Relaxed crystal structures

Hg2Sn (Fm-3m), relaxed in r2SCAN+rVV10:
{"group": "Fm-3m", "cell": {"a": 6.906}, "sites": [["Sn", "4a", 0, 0, 0], ["Hg", "8c", 0.25, 0.25, 0.25]]}

HgSn8 (R-3m), relaxed in r2SCAN+rVV10:
{"group": "R-3m", "cell": {"a": 4.607, "c": 53.275}, "sites": [["Hg", "3a", 0, 0, 0], ["Sn", "6c", 0, 0, 0.0514], ["Sn", "6c", 0, 0, 0.2641], ["Sn", "6c", 0, 0, 0.211], ["Sn", "6c", 0, 0, 0.4734]]}
